Relaxed structures from a DFT study of a neutral Pb atom on Si's site in H-covered Si(001)-2×1, strained by −3.0% in its plane

They can include metastable forms, forms that only their symmetry keeps from distorting, and reference structures, such as a clean host or a free molecule. Many lattices were held, and may come from another functional. Learned potentials proposed many of the starting structures, and made any amorphous part.

A slab (48 H, 1 Pb and 223 Si atoms), relaxed in r2SCAN+rVV10 with the first 64 atoms held:
272
Lattice="14.9135 0 0 0 14.9135 0 0 0 32.5" pbc="T T F"
H 1.111 1.864 6
H 2.618 1.864 6
H 4.839 1.864 6
H 6.346 1.864 6
H 8.568 1.864 6
H 10.074 1.864 6
H 12.296 1.864 6
H 13.803 1.864 6
H 1.111 5.593 6
H 2.618 5.593 6
H 4.839 5.593 6
H 6.346 5.593 6
H 8.568 5.593 6
H 10.074 5.593 6
H 12.296 5.593 6
H 13.803 5.593 6
H 1.111 9.321 6
H 2.618 9.321 6
H 4.839 9.321 6
H 6.346 9.321 6
H 8.568 9.321 6
H 10.074 9.321 6
H 12.296 9.321 6
H 13.803 9.321 6
H 1.111 13.049 6
H 2.618 13.049 6
H 4.839 13.049 6
H 6.346 13.049 6
H 8.568 13.049 6
H 10.074 13.049 6
H 12.296 13.049 6
H 13.803 13.049 6
Si 0 1.864 6.993
Si 3.728 1.864 6.993
Si 7.457 1.864 6.993
Si 11.185 1.864 6.993
Si 0 5.593 6.993
Si 3.728 5.593 6.993
Si 7.457 5.593 6.993
Si 11.185 5.593 6.993
Si 0 9.321 6.993
Si 3.728 9.321 6.993
Si 7.457 9.321 6.993
Si 11.185 9.321 6.993
Si 0 13.049 6.993
Si 3.728 13.049 6.993
Si 7.457 13.049 6.993
Si 11.185 13.049 6.993
Si 0 0 8.38
Si 3.728 0 8.38
Si 7.457 0 8.38
Si 11.185 0 8.38
Si 0 3.728 8.38
Si 3.728 3.728 8.38
Si 7.457 3.728 8.38
Si 11.185 3.728 8.38
Si 0 7.457 8.38
Si 3.728 7.457 8.38
Si 7.457 7.457 8.38
Si 11.185 7.457 8.38
Si 0 11.185 8.38
Si 3.728 11.185 8.38
Si 7.457 11.185 8.38
Si 11.185 11.185 8.38
Si 1.865 0.003 9.76
Si 5.591 0 9.769
Si 9.322 0.001 9.762
Si 13.049 0 9.769
Si 1.864 3.729 9.762
Si 5.592 3.729 9.77
Si 9.321 3.728 9.763
Si 13.049 3.728 9.77
Si 1.865 7.456 9.761
Si 5.591 7.457 9.769
Si 9.322 7.457 9.762
Si 13.048 7.457 9.769
Si 1.864 11.183 9.76
Si 5.592 11.185 9.77
Si 9.321 11.185 9.762
Si 13.049 11.185 9.77
Si 1.864 1.866 11.146
Si 9.321 1.865 11.146
Si 1.864 5.593 11.145
Si 9.321 5.593 11.146
Si 1.864 9.32 11.146
Si 9.321 9.321 11.146
Si 1.864 13.05 11.136
Si 9.321 13.049 11.144
Si 5.59 1.864 11.159
Si 13.049 1.864 11.159
Si 5.591 5.593 11.159
Si 13.049 5.593 11.159
Si 5.591 9.321 11.159
Si 13.049 9.321 11.159
Si 5.591 13.05 11.159
Si 13.05 13.05 11.16
Si 0.007 1.864 12.54
Si 3.719 1.866 12.541
Si 7.462 1.864 12.538
Si 11.178 1.864 12.54
Si 0.008 5.593 12.538
Si 3.719 5.593 12.54
Si 7.463 5.593 12.539
Si 11.177 5.593 12.541
Si 0.008 9.318 12.54
Si 3.719 9.32 12.541
Si 7.463 9.32 12.539
Si 11.178 9.321 12.54
Si 0.014 13.049 12.533
Si 3.714 13.051 12.534
Si 7.464 13.05 12.537
Si 11.177 13.05 12.539
Si 3.707 -0.001 13.924
Si 7.466 0 13.926
Si 11.171 0 13.927
Si 0.01 3.73 13.927
Si 3.712 3.731 13.929
Si 7.465 3.728 13.925
Si 11.171 3.729 13.927
Si 0.012 7.454 13.929
Si 3.712 7.456 13.929
Si 7.466 7.457 13.927
Si 11.172 7.457 13.928
Si 0.019 11.187 13.921
Si 3.707 11.188 13.922
Si 7.467 11.186 13.925
Si 11.171 11.187 13.926
Si 0.017 14.911 13.923
Si 1.862 0.005 15.346
Si 9.319 0.001 15.338
Si 1.861 3.73 15.342
Si 5.589 3.729 15.291
Si 9.317 3.728 15.336
Si 13.048 3.729 15.291
Si 1.862 7.455 15.345
Si 5.588 7.456 15.291
Si 9.319 7.459 15.337
Si 13.048 7.455 15.292
Si 1.862 11.182 15.344
Si 5.584 11.193 15.28
Si 9.319 11.186 15.337
Si 13.056 11.192 15.279
Si 5.583 14.907 15.282
Si 13.054 14.906 15.282
Si 1.863 1.871 16.747
Si 5.578 1.855 16.655
Si 9.319 1.866 16.734
Si 13.061 1.854 16.656
Si 1.862 5.591 16.744
Si 5.591 5.592 16.674
Si 9.319 5.592 16.732
Si 13.046 5.592 16.674
Si 1.863 9.316 16.746
Si 5.578 9.331 16.654
Si 9.32 9.322 16.734
Si 13.061 9.331 16.655
Si 1.862 13.049 16.737
Si 5.588 13.049 16.669
Si 9.319 13.05 16.733
Si 13.051 13.048 16.668
Si 3.765 1.87 18.099
Si 7.405 1.851 18.069
Si 11.233 1.853 18.069
Si 14.874 1.87 18.099
Si 3.762 5.593 18.099
Si 7.425 5.591 18.091
Si 11.212 5.593 18.092
Si 14.875 5.592 18.099
Si 3.764 9.317 18.098
Si 7.405 9.334 18.068
Si 11.234 9.336 18.069
Si 14.874 9.316 18.098
Si 7.42 13.05 18.087
Si 11.218 13.05 18.087
Si 14.879 13.049 18.093
Si 3.759 13.05 18.093
Si 3.775 0.002 19.481
Si 7.408 -0.001 19.476
Si 11.234 0 19.475
Si 14.865 0.001 19.481
Si 3.786 3.734 19.495
Si 7.382 3.709 19.456
Si 11.257 3.71 19.456
Si 14.852 3.734 19.496
Si 3.784 7.452 19.494
Si 7.38 7.475 19.453
Si 11.257 7.477 19.454
Si 14.853 7.451 19.493
Si 3.774 11.185 19.481
Si 7.406 11.186 19.474
Si 11.232 11.187 19.476
Si 14.865 11.184 19.481
Si 9.319 3.576 20.673
Si 9.318 7.609 20.67
Si 1.863 0.001 20.779
Si 1.862 3.725 20.775
Si 1.862 7.461 20.775
Si 1.862 11.184 20.778
Si 9.319 11.207 20.771
Si 9.321 14.891 20.771
Si 5.594 0.001 20.955
Si 13.047 0.001 20.955
Si 5.604 3.737 20.983
Si 13.034 3.738 20.985
Si 5.604 7.448 20.982
Si 13.035 7.447 20.983
Si 5.593 11.185 20.954
Si 13.047 11.184 20.955
Si 9.319 1.821 22.133
Si 1.861 1.864 22.138
Si 1.862 5.593 22.121
Si 1.861 9.321 22.137
Si 9.318 9.363 22.131
Si 1.862 13.049 22.134
Si 9.319 13.049 22.132
Pb 9.321 5.594 22.218
Si 5.592 1.861 22.38
Si 13.045 1.861 22.381
Si 5.596 5.593 22.43
Si 13.043 5.593 22.433
Si 5.592 9.325 22.379
Si 13.046 9.324 22.38
Si 5.591 13.05 22.371
Si 13.048 13.049 22.371
Si 3.631 1.864 23.649
Si 7.553 1.87 23.647
Si 11.084 1.87 23.647
Si 0.116 5.593 23.639
Si 3.611 5.593 23.638
Si 3.632 9.321 23.648
Si 7.553 9.317 23.646
Si 11.084 9.315 23.644
Si 0.092 13.05 23.646
Si 3.633 13.05 23.644
Si 7.55 13.052 23.643
Si 11.089 13.05 23.641
Si 0.092 1.864 23.652
Si 0.092 9.32 23.653
Si 7.384 5.595 23.944
Si 11.255 5.594 23.948
Si 3.058 -0.001 24.911
Si 8.124 0.001 24.908
Si 10.516 -0.001 24.906
Si 0.669 3.729 24.912
Si 3.058 3.73 24.911
Si 0.669 7.455 24.915
Si 3.059 7.456 24.911
Si 0.667 11.187 24.911
Si 3.059 11.187 24.91
Si 8.124 11.188 24.904
Si 10.516 11.186 24.903
Si 0.666 14.912 24.914
Si 8.113 3.676 25.015
Si 10.524 3.674 25.017
Si 8.113 7.514 25.017
Si 10.525 7.514 25.017
H 7.543 0.002 26.282
H 11.098 0.001 26.279
H 0.082 3.738 26.284
H 3.646 3.737 26.282
H 0.083 7.447 26.286
H 3.648 7.449 26.282
H 0.088 11.19 26.286
H 3.64 11.189 26.283
H 7.544 11.185 26.279
H 11.098 11.183 26.276
H 0.086 14.909 26.288
H 3.64 14.91 26.284
H 7.591 3.485 26.401
H 11.045 3.481 26.403
H 7.591 7.705 26.402
H 11.047 7.707 26.403

A slab (48 H, 1 Pb and 223 Si atoms), relaxed in r2SCAN+rVV10 with the first 64 atoms held:
272
Lattice="14.9135 0 0 0 14.9135 0 0 0 32.5" pbc="T T F"
H 1.111 1.864 6
H 2.618 1.864 6
H 4.839 1.864 6
H 6.346 1.864 6
H 8.568 1.864 6
H 10.074 1.864 6
H 12.296 1.864 6
H 13.803 1.864 6
H 1.111 5.593 6
H 2.618 5.593 6
H 4.839 5.593 6
H 6.346 5.593 6
H 8.568 5.593 6
H 10.074 5.593 6
H 12.296 5.593 6
H 13.803 5.593 6
H 1.111 9.321 6
H 2.618 9.321 6
H 4.839 9.321 6
H 6.346 9.321 6
H 8.568 9.321 6
H 10.074 9.321 6
H 12.296 9.321 6
H 13.803 9.321 6
H 1.111 13.049 6
H 2.618 13.049 6
H 4.839 13.049 6
H 6.346 13.049 6
H 8.568 13.049 6
H 10.074 13.049 6
H 12.296 13.049 6
H 13.803 13.049 6
Si 0 1.864 6.993
Si 3.728 1.864 6.993
Si 7.457 1.864 6.993
Si 11.185 1.864 6.993
Si 0 5.593 6.993
Si 3.728 5.593 6.993
Si 7.457 5.593 6.993
Si 11.185 5.593 6.993
Si 0 9.321 6.993
Si 3.728 9.321 6.993
Si 7.457 9.321 6.993
Si 11.185 9.321 6.993
Si 0 13.049 6.993
Si 3.728 13.049 6.993
Si 7.457 13.049 6.993
Si 11.185 13.049 6.993
Si 0 0 8.38
Si 3.728 0 8.38
Si 7.457 0 8.38
Si 11.185 0 8.38
Si 0 3.728 8.38
Si 3.728 3.728 8.38
Si 7.457 3.728 8.38
Si 11.185 3.728 8.38
Si 0 7.457 8.38
Si 3.728 7.457 8.38
Si 7.457 7.457 8.38
Si 11.185 7.457 8.38
Si 0 11.185 8.38
Si 3.728 11.185 8.38
Si 7.457 11.185 8.38
Si 11.185 11.185 8.38
Si 1.865 0 9.763
Si 5.592 0 9.768
Si 9.321 0 9.763
Si 13.048 0 9.762
Si 1.864 3.727 9.764
Si 5.592 3.728 9.769
Si 9.321 3.727 9.764
Si 13.049 3.728 9.769
Si 1.865 7.457 9.763
Si 5.592 7.457 9.769
Si 9.322 7.457 9.763
Si 13.048 7.457 9.768
Si 1.864 11.186 9.763
Si 5.592 11.186 9.77
Si 9.321 11.186 9.763
Si 13.049 11.186 9.77
Si 1.865 1.863 11.148
Si 9.321 1.863 11.148
Si 1.864 5.592 11.147
Si 9.321 5.592 11.147
Si 1.864 9.321 11.147
Si 9.321 9.321 11.147
Si 1.865 13.051 11.148
Si 9.32 13.05 11.148
Si 5.592 1.862 11.158
Si 13.048 1.858 11.152
Si 5.592 5.593 11.158
Si 13.049 5.593 11.157
Si 5.591 9.321 11.158
Si 13.048 9.321 11.157
Si 5.592 13.052 11.158
Si 13.049 13.055 11.153
Si 0.002 1.857 12.535
Si 3.723 1.861 12.542
Si 7.461 1.861 12.54
Si 11.181 1.857 12.536
Si 0.005 5.592 12.539
Si 3.722 5.592 12.54
Si 7.462 5.592 12.538
Si 11.179 5.593 12.54
Si 0.005 9.32 12.538
Si 3.721 9.322 12.54
Si 7.462 9.321 12.539
Si 11.179 9.321 12.54
Si 0.003 13.056 12.535
Si 3.723 13.053 12.541
Si 7.462 13.052 12.54
Si 11.181 13.057 12.536
Si 0.012 0 13.934
Si 3.719 0 13.935
Si 7.466 0 13.934
Si 11.171 0 13.935
Si 0.002 3.72 13.917
Si 3.717 3.727 13.926
Si 7.465 3.726 13.925
Si 11.181 3.721 13.917
Si 0.009 7.457 13.927
Si 3.715 7.457 13.927
Si 7.467 7.457 13.926
Si 11.174 7.457 13.929
Si 0.001 11.192 13.917
Si 3.716 11.187 13.926
Si 7.464 11.187 13.925
Si 11.181 11.194 13.917
Si 1.867 0 15.347
Si 5.593 0 15.305
Si 9.316 0.001 15.348
Si 13.049 0 15.299
Si 1.854 3.713 15.319
Si 5.591 3.727 15.296
Si 9.329 3.715 15.318
Si 13.048 3.729 15.294
Si 1.862 7.457 15.337
Si 5.591 7.457 15.291
Si 9.319 7.457 15.336
Si 13.048 7.457 15.296
Si 1.853 11.2 15.319
Si 5.59 11.186 15.296
Si 9.329 11.2 15.319
Si 13.047 11.185 15.294
Si 1.869 1.867 16.74
Si 5.591 1.867 16.683
Si 9.313 1.869 16.74
Si 13.048 1.866 16.676
Si 1.847 5.572 16.708
Si 5.591 5.594 16.672
Si 9.335 5.573 16.708
Si 13.048 5.593 16.677
Si 1.847 9.342 16.708
Si 5.591 9.32 16.672
Si 9.334 9.342 16.708
Si 13.047 9.321 16.677
Si 1.869 13.046 16.741
Si 5.592 13.046 16.683
Si 9.314 13.046 16.74
Si 13.048 13.048 16.676
Si 3.763 1.868 18.109
Si 7.42 1.87 18.109
Si 11.211 1.868 18.092
Si 14.884 1.869 18.092
Si 3.735 5.562 18.06
Si 7.447 5.563 18.061
Si 11.212 5.594 18.093
Si 14.884 5.594 18.093
Si 11.211 9.319 18.093
Si 14.883 9.32 18.093
Si 3.734 9.351 18.06
Si 7.447 9.352 18.061
Si 3.763 13.045 18.109
Si 7.42 13.045 18.109
Si 11.211 13.046 18.092
Si 14.885 13.045 18.092
Si 3.62 7.456 19.363
Si 7.56 7.457 19.364
Si 3.779 0 19.497
Si 7.404 0 19.496
Si 11.221 0 19.474
Si 14.875 0 19.473
Si 3.777 3.734 19.503
Si 7.405 3.735 19.503
Si 11.227 3.731 19.482
Si 14.869 3.732 19.482
Si 11.24 7.457 19.489
Si 14.855 7.457 19.487
Si 3.777 11.179 19.502
Si 7.405 11.18 19.503
Si 11.228 11.182 19.481
Si 14.869 11.182 19.482
Si 1.863 0 20.787
Si 9.319 0 20.788
Si 1.861 3.73 20.79
Si 9.321 3.73 20.789
Si 1.833 7.457 20.8
Si 9.348 7.456 20.8
Si 1.861 11.184 20.789
Si 9.322 11.184 20.789
Si 13.048 0 20.929
Si 5.592 0 20.986
Si 5.591 3.701 20.992
Si 13.048 3.731 20.95
Pb 5.59 7.457 21.013
Si 13.049 7.457 20.951
Si 5.591 11.213 20.992
Si 13.048 11.182 20.951
Si 1.861 1.865 22.144
Si 9.319 1.866 22.144
Si 1.86 13.048 22.144
Si 9.32 13.048 22.145
Si 1.876 5.586 22.158
Si 9.306 5.585 22.158
Si 1.876 9.328 22.158
Si 9.306 9.328 22.158
Si 13.047 1.855 22.35
Si 13.047 13.058 22.35
Si 5.59 1.851 22.408
Si 13.048 5.596 22.368
Si 13.048 9.317 22.368
Si 5.59 13.063 22.408
Si 5.591 5.416 22.571
Si 5.591 9.498 22.572
Si 0.075 1.855 23.637
Si 11.105 1.857 23.636
Si 0.075 13.057 23.637
Si 11.106 13.057 23.637
Si 3.617 1.871 23.672
Si 7.564 1.871 23.674
Si 0.086 5.591 23.653
Si 3.596 5.554 23.739
Si 7.586 5.553 23.74
Si 11.097 5.592 23.65
Si 0.086 9.322 23.652
Si 11.096 9.322 23.65
Si 3.596 9.36 23.739
Si 7.587 9.36 23.739
Si 3.616 13.043 23.672
Si 7.564 13.043 23.674
Si 0.647 0 24.912
Si 3.039 0 24.921
Si 8.143 0 24.923
Si 10.535 0 24.91
Si 0.599 3.712 24.924
Si 10.583 3.714 24.923
Si 0.65 7.456 24.924
Si 10.533 7.457 24.921
Si 0.599 11.2 24.924
Si 10.584 11.2 24.924
Si 2.982 3.694 24.98
Si 8.201 3.694 24.981
Si 3.044 7.457 24.959
Si 8.139 7.457 24.959
Si 2.982 11.22 24.98
Si 8.201 11.219 24.981
H 0.055 0 26.281
H 3.609 0.001 26.3
H 7.575 0 26.302
H 11.128 0.001 26.278
H 11.21 3.708 26.277
H 14.887 3.706 26.278
H 0.054 7.457 26.291
H 3.595 7.457 26.345
H 7.589 7.457 26.346
H 11.13 7.457 26.289
H 11.21 11.206 26.277
H 14.887 11.206 26.278
H 3.548 3.666 26.359
H 7.636 3.667 26.361
H 3.548 11.248 26.36
H 7.636 11.246 26.361

A slab (48 H, 1 Pb and 223 Si atoms), relaxed in r2SCAN+rVV10 with the first 64 atoms held:
272
Lattice="14.9135 0 0 0 14.9135 0 0 0 32.5" pbc="T T F"
H 1.111 1.864 6
H 2.618 1.864 6
H 4.839 1.864 6
H 6.346 1.864 6
H 8.568 1.864 6
H 10.074 1.864 6
H 12.296 1.864 6
H 13.803 1.864 6
H 1.111 5.593 6
H 2.618 5.593 6
H 4.839 5.593 6
H 6.346 5.593 6
H 8.568 5.593 6
H 10.074 5.593 6
H 12.296 5.593 6
H 13.803 5.593 6
H 1.111 9.321 6
H 2.618 9.321 6
H 4.839 9.321 6
H 6.346 9.321 6
H 8.568 9.321 6
H 10.074 9.321 6
H 12.296 9.321 6
H 13.803 9.321 6
H 1.111 13.049 6
H 2.618 13.049 6
H 4.839 13.049 6
H 6.346 13.049 6
H 8.568 13.049 6
H 10.074 13.049 6
H 12.296 13.049 6
H 13.803 13.049 6
Si 0 1.864 6.993
Si 3.728 1.864 6.993
Si 7.457 1.864 6.993
Si 11.185 1.864 6.993
Si 0 5.593 6.993
Si 3.728 5.593 6.993
Si 7.457 5.593 6.993
Si 11.185 5.593 6.993
Si 0 9.321 6.993
Si 3.728 9.321 6.993
Si 7.457 9.321 6.993
Si 11.185 9.321 6.993
Si 0 13.049 6.993
Si 3.728 13.049 6.993
Si 7.457 13.049 6.993
Si 11.185 13.049 6.993
Si 0 0 8.38
Si 3.728 0 8.38
Si 7.457 0 8.38
Si 11.185 0 8.38
Si 0 3.728 8.38
Si 3.728 3.728 8.38
Si 7.457 3.728 8.38
Si 11.185 3.728 8.38
Si 0 7.457 8.38
Si 3.728 7.457 8.38
Si 7.457 7.457 8.38
Si 11.185 7.457 8.38
Si 0 11.185 8.38
Si 3.728 11.185 8.38
Si 7.457 11.185 8.38
Si 11.185 11.185 8.38
Si 1.865 0 9.755
Si 5.592 0 9.769
Si 9.322 0 9.762
Si 13.048 0 9.769
Si 1.864 3.728 9.762
Si 5.592 3.728 9.77
Si 9.321 3.728 9.763
Si 13.049 3.727 9.77
Si 1.865 7.457 9.761
Si 5.592 7.457 9.77
Si 9.322 7.457 9.763
Si 13.048 7.457 9.769
Si 1.864 11.186 9.762
Si 5.592 11.186 9.77
Si 9.321 11.185 9.764
Si 13.049 11.185 9.77
Si 1.864 1.859 11.139
Si 9.321 1.862 11.147
Si 1.864 5.593 11.144
Si 9.322 5.593 11.147
Si 1.864 9.32 11.144
Si 9.321 9.321 11.147
Si 1.865 13.054 11.139
Si 9.321 13.051 11.146
Si 5.592 1.863 11.16
Si 13.047 1.863 11.16
Si 5.591 5.592 11.159
Si 13.049 5.592 11.159
Si 5.592 9.321 11.159
Si 13.049 9.321 11.159
Si 13.048 13.05 11.16
Si 5.592 13.05 11.16
Si 0.01 1.856 12.533
Si 3.716 1.857 12.535
Si 7.465 1.862 12.541
Si 11.176 1.862 12.542
Si 0.008 5.592 12.538
Si 3.719 5.592 12.54
Si 7.463 5.592 12.539
Si 11.178 5.592 12.541
Si 0.008 9.32 12.538
Si 3.719 9.321 12.54
Si 7.463 9.32 12.54
Si 11.178 9.321 12.541
Si 0.011 13.055 12.534
Si 3.717 13.056 12.536
Si 7.465 13.051 12.541
Si 11.176 13.051 12.542
Si 0.01 -0.001 13.931
Si 3.717 0 13.933
Si 7.468 -0.001 13.932
Si 11.173 0 13.933
Si 0.02 3.72 13.915
Si 3.704 3.721 13.917
Si 7.468 3.727 13.926
Si 11.17 3.727 13.929
Si 0.011 7.456 13.927
Si 3.712 7.457 13.928
Si 7.464 7.456 13.928
Si 11.174 7.456 13.929
Si 0.021 11.192 13.916
Si 3.705 11.192 13.918
Si 7.468 11.185 13.927
Si 11.17 11.186 13.928
Si 1.862 -0.001 15.343
Si 5.593 0 15.3
Si 9.32 -0.001 15.345
Si 13.047 -0.001 15.3
Si 1.862 3.726 15.341
Si 5.579 3.713 15.273
Si 9.319 3.73 15.343
Si 13.06 3.713 15.273
Si 1.861 7.456 15.342
Si 5.588 7.456 15.293
Si 9.319 7.456 15.336
Si 13.05 7.456 15.294
Si 1.862 11.185 15.342
Si 5.579 11.2 15.274
Si 9.319 11.182 15.343
Si 13.06 11.199 15.273
Si 5.571 5.571 16.646
Si 13.067 5.57 16.647
Si 5.571 9.342 16.647
Si 13.066 9.342 16.647
Si 1.861 1.863 16.74
Si 5.591 1.866 16.677
Si 9.319 1.866 16.741
Si 13.047 1.865 16.676
Si 1.861 5.591 16.741
Si 9.319 5.598 16.739
Si 1.861 9.32 16.741
Si 9.319 9.314 16.739
Si 1.861 13.048 16.741
Si 5.59 13.047 16.677
Si 9.318 13.046 16.742
Si 13.046 13.046 16.676
Si 3.759 1.863 18.097
Si 7.423 1.869 18.1
Si 11.215 1.868 18.1
Si 14.877 1.864 18.098
Si 3.76 5.591 18.096
Si 7.394 5.566 18.06
Si 11.243 5.566 18.061
Si 14.877 5.591 18.097
Si 3.76 9.32 18.096
Si 7.394 9.347 18.06
Si 11.243 9.347 18.061
Si 14.876 9.322 18.097
Si 3.759 13.048 18.097
Si 7.422 13.044 18.1
Si 11.214 13.044 18.101
Si 14.876 13.048 18.097
Si 7.228 7.456 19.367
Si 11.41 7.456 19.368
Si 3.774 -0.001 19.487
Si 7.407 0 19.484
Si 11.231 -0.001 19.486
Si 3.774 3.728 19.485
Si 7.409 3.734 19.494
Si 11.23 3.732 19.494
Si 14.863 3.728 19.487
Si 3.761 7.455 19.49
Si 14.876 7.456 19.49
Si 3.774 11.183 19.485
Si 7.409 11.18 19.493
Si 11.23 11.18 19.495
Si 14.863 11.184 19.487
Si 14.862 14.912 19.487
Si 9.318 0 20.781
Si 1.862 3.726 20.782
Si 9.319 3.694 20.796
Si 1.861 7.455 20.781
Pb 9.319 7.456 20.794
Si 1.862 11.185 20.781
Si 9.319 11.22 20.797
Si 1.861 14.912 20.782
Si 5.593 0 20.963
Si 13.045 -0.001 20.966
Si 5.59 3.727 20.964
Si 13.048 3.727 20.967
Si 5.557 7.456 20.979
Si 13.081 7.456 20.98
Si 5.591 11.186 20.964
Si 13.048 11.186 20.967
Si 9.318 1.842 22.144
Si 1.861 1.862 22.139
Si 1.862 5.591 22.136
Si 1.86 9.319 22.136
Si 1.861 13.048 22.14
Si 9.318 13.072 22.145
Si 9.319 5.421 22.299
Si 9.318 9.492 22.298
Si 5.594 1.864 22.383
Si 13.044 1.863 22.386
Si 5.601 5.582 22.394
Si 13.037 5.582 22.397
Si 5.601 9.33 22.394
Si 13.036 9.33 22.397
Si 5.593 13.049 22.383
Si 13.044 13.049 22.387
Si 3.631 5.593 23.649
Si 3.63 9.321 23.647
Si 0.093 1.862 23.654
Si 3.632 1.863 23.651
Si 7.552 1.865 23.66
Si 11.084 1.865 23.66
Si 0.094 5.591 23.652
Si 7.519 5.552 23.747
Si 11.118 5.553 23.748
Si 0.093 9.32 23.652
Si 7.518 9.362 23.747
Si 11.116 9.362 23.748
Si 0.092 13.048 23.655
Si 3.632 13.048 23.651
Si 7.551 13.048 23.66
Si 11.084 13.047 23.661
Si 0.668 -0.001 24.919
Si 3.059 -0.001 24.915
Si 8.121 0 24.921
Si 10.514 0 24.921
Si 0.669 3.727 24.917
Si 3.06 3.728 24.915
Si 0.668 7.456 24.916
Si 3.059 7.457 24.913
Si 8.12 7.457 24.944
Si 10.515 7.457 24.945
Si 0.669 11.183 24.917
Si 3.059 11.184 24.914
Si 8.116 3.687 24.997
Si 10.52 3.688 24.998
Si 8.116 11.226 24.998
Si 10.52 11.226 25
H 0.088 -0.001 26.293
H 11.098 0 26.294
H 0.087 3.729 26.29
H 3.646 3.73 26.286
H 0.085 7.456 26.289
H 3.646 7.458 26.285
H 7.569 7.459 26.33
H 11.067 7.459 26.331
H 0.087 11.181 26.291
H 3.645 11.182 26.286
H 3.643 14.912 26.288
H 7.538 14.912 26.294
H 7.546 3.591 26.373
H 11.091 3.591 26.374
H 7.545 11.32 26.373
H 11.091 11.322 26.375
